Relaxed point defects in ScAl (P4)

Each is one defect in a periodic cell, named by the atoms that it adds and removes. Nearby atoms may have rearranged, and its site needn't be the most stable one. Unless it was free, the lattice is the bulk crystal's, which may come from another functional.

One Sc vacancy (Al52Sc51, net moment 4.1 μB), relaxed in r2SCAN:
103
Lattice="0 11.953 -7.0462 11.953 0 -7.0462 0 -11.953 -7.0462" pbc="T T T"
Al 10.003 -0.433 -19.01
Al 11.52 1.951 -19.01
Sc 10.113 -2.961 -17.596
Sc 7.376 -0.947 -17.583
Sc 8.992 1.84 -17.596
Sc 11.006 4.577 -17.583
Al 9.947 -0.459 -16.162
Al 11.495 2.006 -16.162
Al 7.837 -3.322 -15.866
Al 8.631 4.116 -15.866
Al 10.656 -5.301 -15.798
Al 4.918 -1.186 -15.771
Al 6.652 1.297 -15.798
Al 10.767 7.035 -15.771
Sc 10.248 -2.663 -14.267
Sc 9.29 1.705 -14.267
Sc 8.301 -5.617 -14.177
Sc 5.461 -3.613 -14.208
Sc 7.478 -0.954 -14.178
Sc 6.336 3.653 -14.177
Sc 10.999 4.476 -14.178
Sc 8.341 6.492 -14.208
Sc 2.563 -1.67 -13.914
Sc 10.283 9.39 -13.914
Sc 11.001 -7.493 -13.827
Sc 4.46 0.952 -13.827
Al 7.858 -3.36 -12.484
Al 8.593 4.095 -12.484
Al 10.558 -5.012 -12.438
Al 5.15 -1.403 -12.383
Al 9.951 -0.424 -12.42
Al 6.941 1.395 -12.438
Al 11.529 2.002 -12.42
Al 10.55 6.803 -12.383
Sc 5.977 -5.977 -12.299
Sc 5.977 5.977 -12.299
Al 8.527 -7.789 -12.239
Al 3.426 -4.164 -12.239
Al 4.164 3.426 -12.239
Al 7.789 8.527 -12.239
Al 0.433 -1.951 -11.964
Al 1.951 0.433 -11.964
Sc 7.453 -0.918 -10.759
Sc 11.035 4.5 -10.759
Sc 10.171 -2.71 -10.64
Sc 9.243 1.782 -10.64
Sc 6.259 -8.333 -10.505
Sc 3.557 -6.515 -10.479
Sc 8.396 -5.438 -10.479
Sc 0.947 -4.577 -10.537
Sc 5.694 -3.62 -10.505
Sc 2.961 -1.84 -10.549
Sc 4.577 0.947 -10.537
Sc 1.84 2.961 -10.549
Sc 6.515 3.557 -10.479
Sc 3.62 5.694 -10.505
Sc 8.333 6.259 -10.505
Sc 5.438 8.396 -10.479
Al 0.459 -2.006 -9.116
Al 2.006 0.459 -9.116
Al 5.977 -5.977 -8.852
Al 5.977 5.977 -8.852
Al 2.417 -11.444 -8.764
Al 3.322 -4.116 -8.82
Al 5.301 -1.297 -8.751
Al 9.536 -0.509 -8.764
Al 11.444 2.417 -8.764
Al 4.116 3.322 -8.82
Al 1.297 5.301 -8.751
Al 0.509 9.536 -8.764
Al 3.954 -8.946 -8.745
Al 1.186 -7.035 -8.725
Al 7.999 -3.007 -8.745
Al 7.035 1.186 -8.725
Al 8.946 3.954 -8.745
Al 3.007 7.999 -8.745
Al 0 0 -7.257
Sc 3.613 -6.492 -7.161
Sc 2.663 -1.705 -7.221
Sc 1.705 2.663 -7.221
Sc 6.492 3.613 -7.161
Sc 0.954 -4.476 -7.132
Sc 5.617 -3.653 -7.131
Sc 4.476 0.954 -7.132
Sc 3.653 5.617 -7.131
Sc 1.67 -9.39 -6.868
Sc 9.39 1.67 -6.868
Sc 7.493 -0.952 -6.781
Sc 0.952 7.493 -6.781
Al 3.36 -4.095 -5.438
Al 0.424 -2.002 -5.374
Al 5.012 -1.395 -5.392
Al 2.002 0.424 -5.374
Al 4.095 3.36 -5.438
Al 1.395 5.012 -5.392
Al 1.403 -6.803 -5.336
Al 6.803 1.403 -5.336
Sc 0.918 -4.5 -3.713
Sc 4.5 0.918 -3.713
Sc 2.71 -1.782 -3.594
Sc 1.782 2.71 -3.594
Sc 0 0 -3.186
Al 0 0 -0.04
